Relaxed structures: P-3m1 PtSe2(0001) on Fm-3m Li2Se(111)

4 cells of PtSe2(0001) on 3 of Li2Se(111), with [2-1-10] along [1-21]; the film is strained by −2.3% and −2.3% in the plane and +3.8% along its normal. The learned potential PET-MAD placed the film on the substrate, for up to three pairs of terminations. DFT then relaxed up to 6 Å on each side of the interface, with the rest of the substrate held and the rest of the film rigid, and the same atoms of each slab alone.

The interface (36 Li, 12 Pt and 42 Se atoms), relaxed in r2SCAN+rVV10:
90
Lattice="0 7.292 0 -6.3151 -3.646 0 0 0 48" pbc="T T F"
Li -6.313 -3.645 6.548
Li -4.208 0.001 6.548
Li -2.103 3.648 6.548
Se -6.314 1.215 7.222
Se -2.104 1.215 7.222
Se -4.209 4.861 7.222
Li -6.311 -1.211 8.118
Li -2.101 -1.211 8.118
Li -4.206 2.435 8.118
Li -2.106 1.214 9.81
Li -4.211 4.86 9.81
Li -0.001 4.86 9.81
Se -2.108 -1.216 10.682
Se -4.213 2.43 10.682
Se -0.003 2.43 10.682
Li -4.21 0 11.523
Li 0 0 11.523
Li -2.105 3.646 11.523
Li -2.105 -1.215 13.242
Li -4.21 2.431 13.242
Li 0 2.431 13.242
Se -4.21 0 14.101
Se 0 0 14.101
Se -2.105 3.646 14.101
Li -4.21 -2.431 14.961
Li -2.105 1.215 14.961
Li 0 4.861 14.961
Li -4.21 0 16.679
Li 0 0 16.679
Li -2.105 3.646 16.679
Se -4.21 -2.431 17.539
Se -2.105 1.215 17.539
Se 0 4.861 17.539
Li -2.105 -1.215 18.398
Li -4.21 2.431 18.398
Li 0 2.431 18.398
Li -4.21 -2.431 20.117
Li -2.105 1.215 20.117
Li 0 4.861 20.117
Se -2.105 -1.215 20.972
Se -4.21 2.431 20.97
Se 0 2.431 20.963
Li -4.214 -0.001 21.834
Li 0.001 0.004 21.834
Li -2.102 3.643 21.833
Li -2.105 -1.216 23.541
Li -4.21 2.43 23.541
Li 0 2.43 23.537
Se -4.225 -0.008 24.418
Se 0 0.016 24.418
Se -2.091 3.637 24.417
Li -2.119 1.205 25.184
Li -4.195 4.854 25.184
Li -0.002 4.878 25.184
Se -6.301 -1.219 27.828
Se -3.122 0.616 27.841
Se -6.302 2.404 27.841
Se -3.164 4.264 27.84
Pt -4.198 -1.212 29.196
Pt -1.032 0.603 29.196
Pt -4.196 2.428 29.192
Pt -1.043 4.246 29.196
Se -5.262 0.615 30.533
Se -2.093 2.411 30.533
Se -5.233 4.258 30.533
Se -2.091 6.074 30.534
Se -6.302 -1.218 33.407
Se -3.144 0.605 33.407
Se -6.302 2.428 33.407
Se -3.144 4.251 33.407
Pt -4.197 -1.218 34.762
Pt -1.04 0.605 34.762
Pt -4.197 2.428 34.762
Pt -1.04 4.251 34.762
Se -5.25 0.606 36.116
Se -2.092 2.429 36.116
Se -5.25 4.252 36.116
Se -2.092 6.075 36.116
Se -6.297 -1.22 38.892
Se -3.14 0.603 38.892
Se -6.297 2.426 38.892
Se -3.14 4.249 38.892
Pt -4.191 -1.22 40.228
Pt -1.034 0.603 40.228
Pt -4.191 2.426 40.228
Pt -1.034 4.249 40.228
Se -5.243 0.603 41.586
Se -2.086 2.426 41.586
Se -5.243 4.249 41.586
Se -2.086 6.072 41.586

The strained slab of P-3m1 PtSe2(0001) alone (12 Pt and 24 Se atoms), relaxed in r2SCAN+rVV10:
36
Lattice="0 7.292 0 -6.3151 -3.646 0 0 0 26.88" pbc="T T F"
Se -6.296 -1.221 6.589
Se -3.138 0.601 6.589
Se -6.296 2.425 6.589
Se -3.139 4.248 6.589
Pt -4.191 -1.221 7.943
Pt -1.033 0.602 7.943
Pt -4.191 2.424 7.943
Pt -1.034 4.247 7.943
Se -5.244 0.602 9.278
Se -2.086 2.425 9.278
Se -5.244 4.248 9.278
Se -2.086 6.071 9.278
Se -6.3 -1.216 12.086
Se -3.143 0.607 12.086
Se -6.3 2.43 12.086
Se -3.143 4.253 12.086
Pt -4.196 -1.215 13.441
Pt -1.038 0.608 13.441
Pt -4.196 2.431 13.441
Pt -1.038 4.254 13.441
Se -5.248 0.608 14.796
Se -2.091 2.431 14.796
Se -5.248 4.254 14.796
Se -2.091 6.077 14.796
Se -6.296 -1.217 17.571
Se -3.138 0.606 17.571
Se -6.296 2.429 17.571
Se -3.138 4.252 17.571
Pt -4.19 -1.217 18.907
Pt -1.032 0.606 18.907
Pt -4.19 2.429 18.907
Pt -1.032 4.252 18.907
Se -5.242 0.606 20.265
Se -2.084 2.429 20.265
Se -5.242 4.252 20.265
Se -2.084 6.075 20.265
